Relaxed crystal structures

Nb8RhSi2Sb4 (I-42m), relaxed in r2SCAN:
{"group": "I-42m", "cell": {"a": 10.441, "c": 4.99}, "sites": [["Nb", "16j", 0.0823, 0.2935, 0.2432], ["Rh", "2a", 0, 0, 0], ["Si", "4c", 0, 0.5, 0], ["Sb", "8i", 0.1484, 0.1484, 0.7234]]}
